Relaxed structures: P63/mmc Co(0001) on P-3m1 MgBr2(0001)

7 cells of Co(0001) on 3 of MgBr2(0001), with [5-4-10] along [1-100]; the film is strained by +1.5% and +1.5% in the plane and −1.7% along its normal. The learned potential PET-MAD placed the film on the substrate, for up to three pairs of terminations. DFT then relaxed up to 6 Å on each side of the interface, with the rest of the substrate held and the rest of the film rigid, and the same atoms of each slab alone.

The interface (Br18Co42Mg9), relaxed in r2SCAN+rVV10:
69
Lattice="0 6.6227 0 -5.7354 -3.3114 0 0 0 43.2" pbc="T T F"
Br -3.821 -2.206 7.539
Br -5.733 1.105 7.539
Br -1.91 1.105 7.539
Mg -3.823 0.002 9.041
Mg 0 0.002 9.041
Mg -1.912 3.314 9.041
Br -5.733 -1.103 10.536
Br -1.909 -1.103 10.536
Br -3.821 2.209 10.536
Br -3.824 -2.208 13.796
Br -1.912 1.104 13.796
Br 0 4.415 13.796
Mg -3.824 0 15.294
Mg 0 0 15.294
Mg -1.912 3.311 15.294
Br -1.912 -1.104 16.791
Br -3.824 2.208 16.791
Br 0 2.208 16.791
Br -5.727 1.105 19.918
Br -1.906 1.1 19.918
Br -3.814 4.416 19.917
Mg -3.815 -0.002 21.409
Mg -5.728 3.311 21.406
Mg -1.904 3.312 21.404
Br -5.729 -1.103 22.891
Br -3.816 2.208 22.894
Br -1.9 5.515 22.9
Co -1.842 5.443 25.826
Co -4.303 -1.654 25.887
Co -3.482 0.716 25.889
Co -1.019 1.189 25.885
Co -5.111 2.603 25.882
Co -2.663 3.071 25.886
Co -0.199 3.545 25.881
Co -5.385 -2.604 27.777
Co -4.568 -0.235 27.778
Co -2.106 0.23 27.762
Co -3.748 2.129 27.778
Co -1.292 2.601 27.777
Co -2.923 4.5 27.762
Co -0.477 4.968 27.759
Co -4.301 -1.655 29.807
Co -3.48 0.71 29.807
Co -1.025 1.184 29.807
Co -5.123 2.6 29.807
Co -2.664 3.078 29.807
Co -0.205 3.55 29.807
Co -1.843 5.441 29.806
Co -5.391 -2.601 31.758
Co -4.571 -0.236 31.758
Co -2.113 0.237 31.758
Co -3.752 2.129 31.758
Co -1.294 2.602 31.758
Co -2.933 4.494 31.758
Co -0.475 4.967 31.758
Co -4.298 -1.655 33.727
Co -3.479 0.71 33.727
Co -1.021 1.183 33.727
Co -5.118 2.602 33.727
Co -2.66 3.075 33.727
Co -0.202 3.548 33.727
Co -1.84 5.441 33.727
Co -5.391 -2.601 35.695
Co -4.571 -0.236 35.695
Co -2.113 0.237 35.695
Co -3.752 2.129 35.695
Co -1.294 2.602 35.695
Co -2.933 4.494 35.695
Co -0.475 4.967 35.695

The strained slab of P63/mmc Co(0001) alone (Co42), relaxed in r2SCAN+rVV10:
42
Lattice="0 6.6227 0 -5.7354 -3.3114 0 0 0 23.04" pbc="T T F"
Co -4.304 -1.653 6.611
Co -3.485 0.712 6.611
Co -1.027 1.185 6.611
Co -5.124 2.604 6.611
Co -2.666 3.077 6.611
Co -0.208 3.551 6.611
Co -1.846 5.443 6.611
Co -5.391 -2.6 8.513
Co -4.572 -0.235 8.513
Co -2.114 0.238 8.513
Co -3.752 2.13 8.513
Co -1.294 2.603 8.513
Co -2.933 4.495 8.513
Co -0.475 4.968 8.513
Co -4.306 -1.654 10.556
Co -3.486 0.712 10.556
Co -1.028 1.185 10.556
Co -5.125 2.604 10.556
Co -2.667 3.077 10.556
Co -0.209 3.55 10.556
Co -1.847 5.442 10.556
Co -5.391 -2.6 12.504
Co -4.572 -0.235 12.504
Co -2.114 0.238 12.504
Co -3.753 2.131 12.504
Co -1.295 2.604 12.504
Co -2.933 4.496 12.504
Co -0.475 4.969 12.504
Co -4.299 -1.654 14.473
Co -3.48 0.711 14.473
Co -1.022 1.184 14.473
Co -5.118 2.604 14.473
Co -2.66 3.077 14.473
Co -0.202 3.55 14.473
Co -1.841 5.442 14.473
Co -5.391 -2.6 16.441
Co -4.572 -0.235 16.441
Co -2.114 0.238 16.441
Co -3.753 2.131 16.441
Co -1.295 2.604 16.441
Co -2.933 4.496 16.441
Co -0.475 4.969 16.441
